Relaxed structures: P63/mmc Hf(0001) on I4mm BaSrTi2O6(100) [perovskite (110)]

10 cells of Hf(0001) on 2 of BaSrTi2O6(100), with [1-100] along [010]; the film is strained by +1.2% and −0.4% in the plane and −0.1% along its normal. The learned potential PET-MAD placed the film on the substrate, for up to three pairs of terminations. DFT then relaxed up to 6 Å on each side of the interface, with the rest of the substrate held and the rest of the film rigid, and the same atoms of each slab alone.

The strained slab of P63/mmc Hf(0001) alone (Hf50), relaxed in r2SCAN+rVV10:
50
Lattice="5.5771 0 0 0 15.8559 0 0 0 23.04" pbc="T T F"
Hf 2.996 1.288 6.609
Hf 0.208 2.873 6.61
Hf 2.996 4.459 6.61
Hf 0.208 6.044 6.609
Hf 2.996 7.63 6.61
Hf 0.208 9.216 6.61
Hf 2.997 10.801 6.61
Hf 0.207 12.387 6.61
Hf 2.997 13.973 6.609
Hf 0.207 15.557 6.61
Hf 4.832 1.288 8.969
Hf 2.043 2.873 8.969
Hf 4.832 4.459 8.969
Hf 2.043 6.044 8.969
Hf 4.832 7.63 8.969
Hf 2.043 9.216 8.969
Hf 4.832 10.801 8.969
Hf 2.043 12.387 8.968
Hf 4.831 13.972 8.97
Hf 2.043 15.558 8.968
Hf 3.006 1.289 11.52
Hf 0.218 2.875 11.52
Hf 3.006 4.46 11.52
Hf 0.218 6.046 11.52
Hf 3.006 7.632 11.52
Hf 0.218 9.217 11.52
Hf 3.006 10.803 11.52
Hf 0.218 12.388 11.52
Hf 3.006 13.974 11.52
Hf 0.218 15.56 11.52
Hf 4.838 1.285 14.077
Hf 2.049 2.871 14.077
Hf 4.838 4.457 14.077
Hf 2.049 6.042 14.077
Hf 4.838 7.628 14.077
Hf 2.049 9.213 14.077
Hf 4.838 10.799 14.077
Hf 2.049 12.384 14.077
Hf 4.838 13.97 14.077
Hf 2.049 15.556 14.077
Hf 2.997 1.285 16.493
Hf 0.208 2.871 16.493
Hf 2.997 4.456 16.493
Hf 0.208 6.042 16.493
Hf 2.997 7.628 16.493
Hf 0.208 9.213 16.493
Hf 2.997 10.799 16.493
Hf 0.208 12.384 16.493
Hf 2.997 13.97 16.493
Hf 0.208 15.556 16.493
